Relaxed structures from a DFT study of an adlayer of atomic I on Si-terminated MnP-type RhSi(011) (axes b < a < c)

They can include metastable forms and reference structures, such as a clean host or a free molecule. Learned potentials proposed many of the starting structures, and made any amorphous part.

A slab (I13Rh48Si48), relaxed in rev-vdW-DF2 with the first 48 atoms held:
109
Lattice="13.2151 0 0 -5.5688 11.9845 0 0 0 22.5" pbc="T T F"
Si 12.645 1.027 6
Si 5.431 1.414 6
Si 7.949 4.023 6
Si 0.735 4.41 6
Si 3.253 7.019 6
Si 9.255 7.406 6
Si -1.443 10.016 6
Si 4.559 10.403 6
Rh 10.353 0.718 6.726
Rh 1.421 2.201 6.726
Rh 5.657 3.714 6.726
Rh 9.94 5.197 6.726
Rh 0.961 6.71 6.726
Rh 5.244 8.194 6.726
Rh -3.735 9.707 6.726
Rh 0.548 11.19 6.726
Rh 3.475 0.243 6.992
Rh 7.711 1.756 6.992
Rh -1.221 3.239 6.992
Rh 3.015 4.752 6.992
Rh 7.298 6.235 6.992
Rh -1.681 7.748 6.992
Rh 2.602 9.231 6.992
Rh 6.838 10.744 6.992
Si 3.701 2.543 7.718
Si 9.702 2.93 7.718
Si -0.995 5.539 7.718
Si 5.006 5.926 7.718
Si 7.524 8.535 7.718
Si 0.31 8.922 7.718
Si 2.828 11.531 7.718
Si -4.386 11.918 7.718
Si 0.161 2.173 8.795
Si 6.162 2.559 8.795
Si 8.68 5.169 8.795
Si 1.466 5.556 8.795
Si 3.984 8.165 8.795
Si -3.23 8.552 8.795
Si -0.712 11.161 8.795
Si 5.289 11.548 8.795
Rh 6.848 0.35 9.521
Rh 11.084 1.863 9.521
Rh 2.152 3.346 9.521
Rh 6.388 4.859 9.521
Rh -2.544 6.343 9.521
Rh 1.692 7.856 9.521
Rh 5.975 9.339 9.521
Rh -3.004 10.852 9.521
Rh 4.225 1.419 9.78
Rh 8.464 2.951 9.813
Rh -0.451 4.406 9.767
Rh 3.75 5.917 9.765
Rh 8.039 7.401 9.821
Rh -0.926 8.918 9.805
Rh 3.359 10.383 9.761
Rh 7.564 11.918 9.759
Si 9.147 0.705 10.516
Si 1.915 1.113 10.494
Si 4.408 3.723 10.54
Si 10.528 4.046 10.485
Si 8.198 9.723 10.52
Si 1.105 10.041 10.533
Si -0.229 6.685 10.57
Si 5.748 7.058 10.579
Si -2.415 9.779 11.548
Si 5.639 0.47 11.553
Si 6.953 3.83 11.608
Si 9.443 6.43 11.564
Si 2.289 6.862 11.586
Si 11.645 0.829 11.654
Si 0.975 3.434 11.658
Si 4.791 9.403 11.672
Rh 3.342 0.159 12.258
Rh 7.679 1.613 12.292
Rh -1.312 3.166 12.343
Rh -1.696 7.599 12.331
Rh 2.988 4.604 12.357
Rh 7.185 6.104 12.444
Rh 2.464 9.153 12.38
Rh 6.798 10.58 12.356
Rh 0.718 1.159 12.49
Rh 9.248 4.123 12.471
Rh 8.833 8.606 12.538
Rh -0.186 10.187 12.53
Rh 4.125 11.628 12.521
Rh 5.018 2.631 12.579
Rh 4.534 7.116 12.577
Rh 0.391 5.728 12.687
Si -1.998 5.348 13.098
Si -4.115 10.911 13.138
Si 1.782 11.382 13.182
Si 9.956 1.929 13.33
Si 2.696 2.343 13.326
Si 5.252 4.899 13.394
Si 0.518 8.058 13.427
Si 6.522 8.327 13.364
I 2.519 5.97 14.618
I 6.438 1.581 14.734
I -3.016 7.725 14.723
I -1.732 11.041 14.704
I 8.171 4.88 14.763
I 3.36 10.266 14.948
I 7.393 11.859 14.874
I -0.74 4.372 15.112
I 10.014 1.786 15.924
I 2.376 2.332 15.864
I 6.424 8.42 15.905
I 5.169 4.814 16.084
I 0.369 8.268 16.059

A slab (I13Rh48Si48), relaxed in rev-vdW-DF2 with the first 48 atoms held:
109
Lattice="13.2151 0 0 -5.5688 11.9845 0 0 0 22.5" pbc="T T F"
Si 12.645 1.027 6
Si 5.431 1.414 6
Si 7.949 4.023 6
Si 0.735 4.41 6
Si 3.253 7.019 6
Si 9.255 7.406 6
Si -1.443 10.016 6
Si 4.559 10.403 6
Rh 10.353 0.718 6.726
Rh 1.421 2.201 6.726
Rh 5.657 3.714 6.726
Rh 9.94 5.197 6.726
Rh 0.961 6.71 6.726
Rh 5.244 8.194 6.726
Rh -3.735 9.707 6.726
Rh 0.548 11.19 6.726
Rh 3.475 0.243 6.992
Rh 7.711 1.756 6.992
Rh -1.221 3.239 6.992
Rh 3.015 4.752 6.992
Rh 7.298 6.235 6.992
Rh -1.681 7.748 6.992
Rh 2.602 9.231 6.992
Rh 6.838 10.744 6.992
Si 3.701 2.543 7.718
Si 9.702 2.93 7.718
Si -0.995 5.539 7.718
Si 5.006 5.926 7.718
Si 7.524 8.535 7.718
Si 0.31 8.922 7.718
Si 2.828 11.531 7.718
Si -4.386 11.918 7.718
Si 0.161 2.173 8.795
Si 6.162 2.559 8.795
Si 8.68 5.169 8.795
Si 1.466 5.556 8.795
Si 3.984 8.165 8.795
Si -3.23 8.552 8.795
Si -0.712 11.161 8.795
Si 5.289 11.548 8.795
Rh 6.848 0.35 9.521
Rh 11.084 1.863 9.521
Rh 2.152 3.346 9.521
Rh 6.388 4.859 9.521
Rh -2.544 6.343 9.521
Rh 1.692 7.856 9.521
Rh 5.975 9.339 9.521
Rh -3.004 10.852 9.521
Rh 4.251 1.417 9.748
Rh 3.76 5.935 9.736
Rh 8.445 2.934 9.8
Rh -0.468 4.389 9.762
Rh 8.041 7.384 9.769
Rh -0.953 8.924 9.758
Rh 3.363 10.403 9.797
Rh 7.574 11.916 9.812
Si 9.087 0.729 10.518
Si 1.982 1.076 10.473
Si 4.413 3.731 10.454
Si 10.477 4.086 10.472
Si -0.314 6.714 10.489
Si 5.766 7.064 10.511
Si 8.23 9.697 10.528
Si 1.064 10.068 10.509
Si 5.595 0.332 11.639
Si 11.604 0.759 11.609
Si 0.951 3.393 11.632
Si 6.925 3.76 11.614
Si 9.472 6.437 11.636
Si 2.284 6.706 11.553
Si 4.783 9.388 11.617
Si -2.447 9.816 11.663
Rh 3.279 0.161 12.245
Rh 2.984 4.512 12.192
Rh 7.592 1.522 12.333
Rh -1.384 3.095 12.27
Rh 7.153 6.075 12.317
Rh -1.749 7.567 12.332
Rh 2.475 9.063 12.271
Rh 0.639 1.1 12.429
Rh 9.196 4.093 12.449
Rh 0.296 5.597 12.434
Rh 6.744 10.54 12.382
Rh 4.975 2.581 12.453
Rh 4.516 7.103 12.524
Rh 8.8 8.615 12.485
Rh -0.158 10.088 12.502
Rh 4.082 11.6 12.53
Si 0.595 7.822 13.145
Si 2.717 2.306 13.28
Si 5.066 4.912 13.327
Si -1.956 5.294 13.27
Si 6.553 8.226 13.338
Si -4.151 10.938 13.297
Si 9.772 1.949 13.38
Si 1.824 11.18 13.389
I -0.455 2.097 14.604
I 8.227 5.199 14.649
I 6.19 1.897 14.678
I 2.965 7.758 14.683
I 5.391 10.893 14.722
I -1.144 8.835 14.812
I -1.442 5.37 15.791
I -3.901 10.835 15.814
I 2.584 2.452 15.874
I 6.805 8.08 15.943
I 9.58 2.051 16.002
I 4.911 5.001 15.955
I 1.754 10.877 16.002

A slab (I14Rh48Si48), relaxed in rev-vdW-DF2 with the first 48 atoms held:
110
Lattice="13.2151 0 0 -5.5688 11.9845 0 0 0 22.5" pbc="T T F"
Si 12.645 1.027 6
Si 5.431 1.414 6
Si 7.949 4.023 6
Si 0.735 4.41 6
Si 3.253 7.019 6
Si 9.255 7.406 6
Si -1.443 10.016 6
Si 4.559 10.403 6
Rh 10.353 0.718 6.726
Rh 1.421 2.201 6.726
Rh 5.657 3.714 6.726
Rh 9.94 5.197 6.726
Rh 0.961 6.71 6.726
Rh 5.244 8.194 6.726
Rh -3.735 9.707 6.726
Rh 0.548 11.19 6.726
Rh 3.475 0.243 6.992
Rh 7.711 1.756 6.992
Rh -1.221 3.239 6.992
Rh 3.015 4.752 6.992
Rh 7.298 6.235 6.992
Rh -1.681 7.748 6.992
Rh 2.602 9.231 6.992
Rh 6.838 10.744 6.992
Si 3.701 2.543 7.718
Si 9.702 2.93 7.718
Si -0.995 5.539 7.718
Si 5.006 5.926 7.718
Si 7.524 8.535 7.718
Si 0.31 8.922 7.718
Si 2.828 11.531 7.718
Si -4.386 11.918 7.718
Si 0.161 2.173 8.795
Si 6.162 2.559 8.795
Si 8.68 5.169 8.795
Si 1.466 5.556 8.795
Si 3.984 8.165 8.795
Si -3.23 8.552 8.795
Si -0.712 11.161 8.795
Si 5.289 11.548 8.795
Rh 6.848 0.35 9.521
Rh 11.084 1.863 9.521
Rh 2.152 3.346 9.521
Rh 6.388 4.859 9.521
Rh -2.544 6.343 9.521
Rh 1.692 7.856 9.521
Rh 5.975 9.339 9.521
Rh -3.004 10.852 9.521
Rh 4.245 1.416 9.745
Rh 8.449 2.934 9.801
Rh -0.458 4.4 9.803
Rh 3.758 5.918 9.785
Rh 8.043 7.379 9.762
Rh -0.954 8.924 9.756
Rh 3.361 10.401 9.8
Rh 7.574 11.92 9.819
Si 9.097 0.728 10.511
Si 1.977 1.068 10.475
Si 4.411 3.715 10.487
Si 10.485 4.073 10.496
Si -0.314 6.734 10.47
Si 5.78 7.064 10.504
Si 8.236 9.695 10.514
Si 1.059 10.074 10.502
Si 2.296 6.727 11.543
Si 5.598 0.342 11.624
Si 11.613 0.78 11.618
Si 0.924 3.343 11.597
Si 6.924 3.758 11.604
Si 9.48 6.413 11.635
Si 4.788 9.397 11.605
Si -2.446 9.777 11.655
Rh 3.29 0.109 12.208
Rh 7.592 1.534 12.314
Rh 2.904 4.513 12.328
Rh 7.155 6.068 12.308
Rh -1.742 7.556 12.33
Rh 2.482 9.068 12.283
Rh -1.388 3.067 12.365
Rh 0.282 5.571 12.446
Rh 6.754 10.541 12.365
Rh 0.682 1.101 12.484
Rh 4.956 2.592 12.479
Rh 9.197 4.093 12.457
Rh 4.53 7.103 12.516
Rh 8.796 8.588 12.464
Rh -0.151 10.102 12.501
Rh 4.081 11.6 12.527
Si 0.569 7.859 13.064
Si 5.103 4.915 13.344
Si -1.96 5.285 13.325
Si 6.568 8.22 13.328
Si -4.133 10.89 13.277
Si 9.773 1.941 13.375
Si 2.768 2.127 13.366
Si 1.821 11.197 13.389
I 8.153 5.144 14.647
I 6.231 1.856 14.657
I -0.434 2.023 14.699
I 1.543 4.887 14.674
I 3.189 8.001 14.684
I 5.443 10.925 14.712
I -1.054 8.78 14.85
I -3.969 10.6 15.795
I -1.82 5.396 15.932
I 2.899 1.9 15.998
I 9.565 2 15.996
I 4.885 4.936 15.982
I 6.727 8.029 15.959
I 1.763 10.88 16.025

A slab (I14Rh48Si48), relaxed in rev-vdW-DF2 with the first 48 atoms held:
110
Lattice="13.2151 0 0 -5.5688 11.9845 0 0 0 22.5" pbc="T T F"
Si 12.645 1.027 6
Si 5.431 1.414 6
Si 7.949 4.023 6
Si 0.735 4.41 6
Si 3.253 7.019 6
Si 9.255 7.406 6
Si -1.443 10.016 6
Si 4.559 10.403 6
Rh 10.353 0.718 6.726
Rh 1.421 2.201 6.726
Rh 5.657 3.714 6.726
Rh 9.94 5.197 6.726
Rh 0.961 6.71 6.726
Rh 5.244 8.194 6.726
Rh -3.735 9.707 6.726
Rh 0.548 11.19 6.726
Rh 3.475 0.243 6.992
Rh 7.711 1.756 6.992
Rh -1.221 3.239 6.992
Rh 3.015 4.752 6.992
Rh 7.298 6.235 6.992
Rh -1.681 7.748 6.992
Rh 2.602 9.231 6.992
Rh 6.838 10.744 6.992
Si 3.701 2.543 7.718
Si 9.702 2.93 7.718
Si -0.995 5.539 7.718
Si 5.006 5.926 7.718
Si 7.524 8.535 7.718
Si 0.31 8.922 7.718
Si 2.828 11.531 7.718
Si -4.386 11.918 7.718
Si 0.161 2.173 8.795
Si 6.162 2.559 8.795
Si 8.68 5.169 8.795
Si 1.466 5.556 8.795
Si 3.984 8.165 8.795
Si -3.23 8.552 8.795
Si -0.712 11.161 8.795
Si 5.289 11.548 8.795
Rh 6.848 0.35 9.521
Rh 11.084 1.863 9.521
Rh 2.152 3.346 9.521
Rh 6.388 4.859 9.521
Rh -2.544 6.343 9.521
Rh 1.692 7.856 9.521
Rh 5.975 9.339 9.521
Rh -3.004 10.852 9.521
Rh -0.459 4.413 9.743
Rh 4.231 1.406 9.81
Rh 8.444 2.939 9.808
Rh 3.756 5.936 9.777
Rh 8.057 7.395 9.806
Rh -0.94 8.918 9.82
Rh 3.355 10.39 9.796
Rh 7.563 11.903 9.762
Si 9.11 0.74 10.479
Si 1.935 1.047 10.48
Si 4.423 3.723 10.485
Si 10.489 4.076 10.464
Si -0.287 6.703 10.527
Si 5.786 7.057 10.509
Si 8.243 9.711 10.482
Si 1.088 10.05 10.525
Si 5.651 0.387 11.614
Si 11.639 0.8 11.634
Si 0.871 3.378 11.562
Si 6.928 3.767 11.61
Si 9.455 6.386 11.61
Si 2.231 6.774 11.605
Si 4.737 9.344 11.587
Si -2.431 9.756 11.602
Rh -1.416 3.109 12.203
Rh 2.938 4.558 12.228
Rh 6.742 10.538 12.246
Rh 3.34 0.056 12.349
Rh 7.63 1.539 12.349
Rh 7.144 6.047 12.365
Rh -1.774 7.527 12.379
Rh 2.449 9.025 12.363
Rh 4.086 11.544 12.431
Rh 0.704 1.114 12.456
Rh 4.963 2.614 12.532
Rh 9.205 4.107 12.463
Rh 0.293 5.573 12.526
Rh 4.543 7.098 12.514
Rh 8.787 8.615 12.516
Rh -0.147 10.097 12.537
Si 2.658 2.299 13.085
Si 9.93 1.939 13.284
Si -1.932 5.16 13.326
Si -4.265 10.937 13.261
Si 5.101 4.923 13.381
Si 0.435 7.88 13.394
Si 6.578 8.209 13.406
Si 1.903 11.197 13.375
I 5.402 10.845 14.584
I 6.359 1.973 14.705
I 1.579 4.343 14.664
I 8.14 5.045 14.7
I 3.331 7.85 14.714
I -3.092 7.994 14.719
I -1.331 11.084 14.731
I 0.938 0 15.646
I 10.026 1.867 15.882
I 4.844 4.833 16.031
I -1.757 4.974 15.97
I 0.208 7.883 16.042
I 2.058 11.028 16.023
I 6.814 8.137 16.07

A slab (I14Rh48Si48), relaxed in rev-vdW-DF2 with the first 48 atoms held:
110
Lattice="13.2151 0 0 -5.5688 11.9845 0 0 0 22.5" pbc="T T F"
Si 12.645 1.027 6
Si 5.431 1.414 6
Si 7.949 4.023 6
Si 0.735 4.41 6
Si 3.253 7.019 6
Si 9.255 7.406 6
Si -1.443 10.016 6
Si 4.559 10.403 6
Rh 10.353 0.718 6.726
Rh 1.421 2.201 6.726
Rh 5.657 3.714 6.726
Rh 9.94 5.197 6.726
Rh 0.961 6.71 6.726
Rh 5.244 8.194 6.726
Rh -3.735 9.707 6.726
Rh 0.548 11.19 6.726
Rh 3.475 0.243 6.992
Rh 7.711 1.756 6.992
Rh -1.221 3.239 6.992
Rh 3.015 4.752 6.992
Rh 7.298 6.235 6.992
Rh -1.681 7.748 6.992
Rh 2.602 9.231 6.992
Rh 6.838 10.744 6.992
Si 3.701 2.543 7.718
Si 9.702 2.93 7.718
Si -0.995 5.539 7.718
Si 5.006 5.926 7.718
Si 7.524 8.535 7.718
Si 0.31 8.922 7.718
Si 2.828 11.531 7.718
Si -4.386 11.918 7.718
Si 0.161 2.173 8.795
Si 6.162 2.559 8.795
Si 8.68 5.169 8.795
Si 1.466 5.556 8.795
Si 3.984 8.165 8.795
Si -3.23 8.552 8.795
Si -0.712 11.161 8.795
Si 5.289 11.548 8.795
Rh 6.848 0.35 9.521
Rh 11.084 1.863 9.521
Rh 2.152 3.346 9.521
Rh 6.388 4.859 9.521
Rh -2.544 6.343 9.521
Rh 1.692 7.856 9.521
Rh 5.975 9.339 9.521
Rh -3.004 10.852 9.521
Rh 4.23 1.394 9.796
Rh 8.456 2.919 9.784
Rh -0.468 4.4 9.823
Rh 3.748 5.925 9.8
Rh 8.068 7.41 9.776
Rh -0.947 8.927 9.815
Rh 3.365 10.401 9.751
Rh 7.576 11.925 9.805
Si 9.116 0.715 10.485
Si 1.961 1.065 10.512
Si 4.391 3.708 10.46
Si 10.468 4.055 10.543
Si -0.282 6.723 10.52
Si 5.769 7.081 10.452
Si 8.236 9.717 10.499
Si 1.101 10.054 10.479
Si 6.99 3.722 11.542
Si 5.619 0.344 11.589
Si 11.616 0.78 11.608
Si 0.925 3.368 11.617
Si 9.503 6.388 11.606
Si 2.224 6.763 11.647
Si 4.69 9.346 11.597
Si -2.47 9.755 11.61
Rh 7.183 6.077 12.194
Rh 2.393 9.065 12.231
Rh 7.614 1.523 12.301
Rh 6.716 10.522 12.313
Rh 3.31 0.052 12.36
Rh -1.381 3.048 12.395
Rh 2.917 4.502 12.366
Rh 4.491 7.038 12.444
Rh -1.759 7.538 12.37
Rh 0.689 1.085 12.5
Rh 4.98 2.564 12.454
Rh 0.273 5.564 12.496
Rh 8.783 8.608 12.531
Rh -0.191 10.095 12.482
Rh 4.078 11.562 12.482
Rh 9.221 4.134 12.553
Si 5.234 4.866 13.022
Si 6.495 8.221 13.131
Si 9.794 1.919 13.34
Si 0.52 7.937 13.344
Si 2.762 2.212 13.367
Si -1.951 5.214 13.406
Si -4.303 10.905 13.394
Si 1.897 11.118 13.366
I 6.254 1.813 14.651
I -0.345 2.107 14.725
I 7.653 5.061 14.67
I 1.794 5.182 14.706
I -3.157 7.847 14.718
I -1.341 10.926 14.706
I 5.447 10.949 14.666
I 4.941 7.484 15.239
I 9.557 1.97 15.984
I 3.028 2.19 16.009
I 0.358 7.947 15.996
I -4.589 10.821 16.047
I 2.118 10.882 16
I -1.84 5.024 16.054

A slab (I16Rh48Si48), relaxed in rev-vdW-DF2 with the first 48 atoms held:
112
Lattice="13.2151 0 0 -5.5688 11.9845 0 0 0 22.5" pbc="T T F"
Si 12.645 1.027 6
Si 5.431 1.414 6
Si 7.949 4.023 6
Si 0.735 4.41 6
Si 3.253 7.019 6
Si 9.255 7.406 6
Si -1.443 10.016 6
Si 4.559 10.403 6
Rh 10.353 0.718 6.726
Rh 1.421 2.201 6.726
Rh 5.657 3.714 6.726
Rh 9.94 5.197 6.726
Rh 0.961 6.71 6.726
Rh 5.244 8.194 6.726
Rh -3.735 9.707 6.726
Rh 0.548 11.19 6.726
Rh 3.475 0.243 6.992
Rh 7.711 1.756 6.992
Rh -1.221 3.239 6.992
Rh 3.015 4.752 6.992
Rh 7.298 6.235 6.992
Rh -1.681 7.748 6.992
Rh 2.602 9.231 6.992
Rh 6.838 10.744 6.992
Si 3.701 2.543 7.718
Si 9.702 2.93 7.718
Si -0.995 5.539 7.718
Si 5.006 5.926 7.718
Si 7.524 8.535 7.718
Si 0.31 8.922 7.718
Si 2.828 11.531 7.718
Si -4.386 11.918 7.718
Si 0.161 2.173 8.795
Si 6.162 2.559 8.795
Si 8.68 5.169 8.795
Si 1.466 5.556 8.795
Si 3.984 8.165 8.795
Si -3.23 8.552 8.795
Si -0.712 11.161 8.795
Si 5.289 11.548 8.795
Rh 6.848 0.35 9.521
Rh 11.084 1.863 9.521
Rh 2.152 3.346 9.521
Rh 6.388 4.859 9.521
Rh -2.544 6.343 9.521
Rh 1.692 7.856 9.521
Rh 5.975 9.339 9.521
Rh -3.004 10.852 9.521
Rh 4.232 1.403 9.8
Rh 8.444 2.931 9.8
Rh -0.464 4.399 9.8
Rh 3.748 5.927 9.8
Rh 8.056 7.395 9.799
Rh -0.947 8.923 9.8
Rh 3.359 10.391 9.8
Rh 7.571 11.919 9.8
Si 9.097 0.729 10.49
Si 1.96 1.067 10.49
Si 4.401 3.725 10.489
Si 10.479 4.063 10.489
Si -0.295 6.721 10.49
Si 5.783 7.059 10.49
Si 8.225 9.717 10.489
Si 1.087 10.055 10.489
Si 5.613 0.366 11.593
Si 11.618 0.75 11.593
Si 0.917 3.362 11.593
Si 6.922 3.747 11.593
Si 9.436 6.359 11.593
Si 2.226 6.742 11.593
Si 4.74 9.354 11.593
Si -2.47 9.739 11.593
Rh 3.312 0.032 12.331
Rh 7.589 1.518 12.33
Rh -1.385 3.026 12.331
Rh 2.891 4.513 12.331
Rh 7.134 6.024 12.329
Rh -1.802 7.511 12.33
Rh 2.438 9.019 12.331
Rh 6.715 10.506 12.331
Rh 0.699 1.086 12.482
Rh 4.95 2.591 12.482
Rh 9.219 4.082 12.482
Rh 0.254 5.586 12.482
Rh 4.521 7.077 12.481
Rh 8.773 8.582 12.482
Rh -0.173 10.075 12.482
Rh 4.076 11.578 12.482
Si 9.787 1.908 13.349
Si 5.091 4.904 13.35
Si -1.957 5.185 13.349
Si 0.395 7.901 13.349
Si 6.562 8.182 13.348
Si -4.303 10.897 13.35
Si 1.866 11.177 13.35
Si 2.739 2.189 13.35
I 6.265 1.94 14.678
I -0.443 2.007 14.679
I 1.57 4.939 14.678
I 8.074 5.001 14.678
I -3.127 7.933 14.678
I 3.381 7.999 14.678
I 5.393 10.931 14.679
I -1.318 10.994 14.678
I 9.571 1.937 16.02
I 2.855 2.006 16.02
I 4.875 4.936 16.02
I -1.841 5.002 16.02
I 0.179 7.929 16.02
I 6.68 7.999 16.02
I -4.518 10.925 16.021
I 1.983 10.994 16.02
